Relaxed structures: P6/mmm LaCu2(10-11) on Fm-3m CsF(100)

4 cells of LaCu2(10-11) on 5 of CsF(100), with [1-210] along [011]; the film is strained by −1.6% and −1.8% in the plane and +2.7% along its normal. The learned potential PET-MAD placed the film on the substrate, for up to three pairs of terminations. DFT then relaxed up to 6 Å on each side of the interface, with the rest of the substrate held and the rest of the film rigid, and the same atoms of each slab alone.

The interface (35 Cs, 40 Cu, 35 F and 20 La atoms), relaxed in r2SCAN+rVV10:
130
Lattice="4.2077 0 0 0 21.0388 0 0 0 46.08" pbc="T T F"
Cs 4.205 0.002 6.796
Cs 4.205 4.209 6.796
Cs 4.205 8.417 6.796
Cs 4.205 12.625 6.796
Cs 4.205 16.832 6.796
F 2.099 2.104 6.907
F 2.099 6.312 6.907
F 2.099 10.52 6.907
F 2.099 14.728 6.907
F 2.099 18.935 6.907
F 4.207 0.008 9.74
F 4.207 4.216 9.74
F 4.207 8.424 9.74
F 4.207 12.632 9.74
F 4.207 16.839 9.74
Cs 2.111 2.112 9.81
Cs 2.111 6.32 9.81
Cs 2.111 10.527 9.81
Cs 2.111 14.735 9.81
Cs 2.111 18.943 9.81
Cs 0 0 12.798
F 2.104 2.104 12.798
Cs 0 4.208 12.798
F 2.104 6.312 12.798
Cs 0 8.415 12.798
F 2.104 10.519 12.798
Cs 0 12.623 12.798
F 2.104 14.727 12.798
Cs 0 16.831 12.798
F 2.104 18.935 12.798
F 0 0 15.774
Cs 2.104 2.104 15.774
F 0 4.208 15.774
Cs 2.104 6.312 15.774
F 0 8.415 15.774
Cs 2.104 10.519 15.774
F 0 12.623 15.774
Cs 2.104 14.727 15.774
F 0 16.831 15.774
Cs 2.104 18.935 15.774
Cs 0 0 18.749
F 2.104 2.104 18.749
Cs 0 4.208 18.749
F 2.104 6.312 18.749
Cs 0 8.415 18.749
F 2.104 10.519 18.749
Cs 0 12.623 18.749
F 2.104 14.727 18.749
Cs 0 16.831 18.749
F 2.104 18.935 18.749
Cs 2.076 14.776 21.631
F 4.179 16.839 21.65
Cs 2.087 18.938 21.632
F 0.002 0.154 21.706
F 4.181 12.497 21.733
Cs 2.113 2.109 21.781
F 0.033 4.273 21.85
Cs 2.14 6.344 21.794
Cs 2.076 10.549 21.752
F 0.001 8.433 21.866
F 1.935 14.889 24.346
F 1.925 18.809 24.336
Cs 4.037 13.085 24.808
Cs 4.067 16.875 24.788
Cs 4.017 20.671 24.841
Cs 3.984 9.044 25.245
Cs 1.652 4.26 25.259
F 1.887 1.478 25.785
F 3.779 6.206 25.811
F 1.895 11.133 25.804
La 1.812 1.193 28.134
Cu 1.792 19.126 28.068
La 3.848 6.359 28.221
La 1.816 11.586 28.184
Cu 1.77 8.442 28.345
Cu 3.901 13.793 28.279
Cu 3.889 3.249 28.399
La 3.888 16.993 28.591
Cu 3.898 20.087 28.768
Cu 3.879 9.453 28.932
Cu 1.794 14.759 28.89
Cu 1.78 4.25 28.955
Cu 3.895 0.971 30.415
Cu 1.767 6.219 30.499
Cu 3.894 11.43 30.462
Cu 1.782 16.589 30.663
La 1.784 19.708 31.11
La 3.888 3.944 31.22
La 1.772 9.208 31.205
La 3.892 14.386 31.178
Cu 1.789 1.754 31.494
Cu 3.873 7.03 31.512
Cu 1.789 12.248 31.514
Cu 3.886 17.504 31.604
Cu 1.782 3.441 33.383
Cu 3.886 8.7 33.383
Cu 1.782 13.96 33.383
Cu 3.886 19.22 33.383
La 3.886 1.239 33.852
La 1.782 6.498 33.852
La 3.886 11.758 33.852
La 1.782 17.018 33.852
Cu 3.885 4.292 34.316
Cu 1.782 9.552 34.316
Cu 3.885 14.812 34.316
Cu 1.782 20.071 34.316
Cu 1.784 0.653 36.233
Cu 3.888 5.913 36.233
Cu 1.784 11.173 36.233
Cu 3.888 16.433 36.233
La 1.782 3.717 36.427
La 3.886 8.977 36.427
La 1.782 14.237 36.427
La 3.886 19.496 36.427
Cu 3.888 1.462 37.274
Cu 1.784 6.722 37.274
Cu 3.888 11.982 37.274
Cu 1.784 17.241 37.274
Cu 3.885 3.592 38.67
Cu 1.781 8.851 38.67
Cu 3.885 14.111 38.67
Cu 1.781 19.371 38.67
Cu 1.779 4.651 39.172
Cu 3.883 9.911 39.172
Cu 1.779 15.17 39.172
Cu 3.883 20.43 39.172
La 1.777 1.454 39.355
La 3.881 6.714 39.355
La 1.777 11.974 39.355
La 3.881 17.233 39.355

The strained slab of P6/mmm LaCu2(10-11) alone (40 Cu and 20 La atoms), relaxed in r2SCAN+rVV10:
60
Lattice="4.2077 0 0 0 21.0388 0 0 0 25.6" pbc="T T F"
Cu 3.874 3.477 7.171
Cu 1.77 8.736 7.172
Cu 3.874 13.997 7.169
Cu 1.77 19.257 7.169
La 1.771 1.333 7.343
La 3.874 6.592 7.342
La 1.77 11.852 7.344
La 3.874 17.113 7.343
Cu 1.77 4.41 7.824
Cu 3.874 9.669 7.825
Cu 1.77 14.929 7.824
Cu 3.874 20.189 7.824
Cu 3.874 0.986 9.503
Cu 1.771 6.247 9.502
Cu 3.874 11.505 9.503
Cu 1.77 16.765 9.503
La 3.875 4.002 10.11
La 1.771 9.262 10.111
La 3.875 14.521 10.109
La 1.771 19.78 10.109
Cu 1.771 1.825 10.507
Cu 3.875 7.085 10.507
Cu 1.771 12.344 10.507
Cu 3.875 17.603 10.508
Cu 1.772 3.563 12.332
Cu 3.876 8.822 12.332
Cu 1.772 14.082 12.332
Cu 3.876 19.342 12.332
La 3.875 1.361 12.8
La 1.771 6.62 12.8
La 3.875 11.88 12.8
La 1.771 17.14 12.8
Cu 3.875 4.414 13.265
Cu 1.771 9.674 13.265
Cu 3.875 14.934 13.265
Cu 1.771 20.193 13.265
Cu 1.774 0.775 15.181
Cu 3.878 6.035 15.181
Cu 1.774 11.295 15.181
Cu 3.878 16.555 15.181
La 1.771 3.839 15.376
La 3.875 9.099 15.376
La 1.771 14.359 15.376
La 3.875 19.618 15.376
Cu 3.877 1.584 16.223
Cu 1.773 6.844 16.223
Cu 3.877 12.104 16.223
Cu 1.773 17.363 16.223
Cu 3.875 3.714 17.619
Cu 1.771 8.973 17.619
Cu 3.875 14.233 17.619
Cu 1.771 19.493 17.619
Cu 1.769 4.773 18.12
Cu 3.873 10.033 18.12
Cu 1.769 15.292 18.12
Cu 3.873 20.552 18.12
La 1.767 1.576 18.304
La 3.871 6.836 18.304
La 1.767 12.096 18.304
La 3.871 17.355 18.304
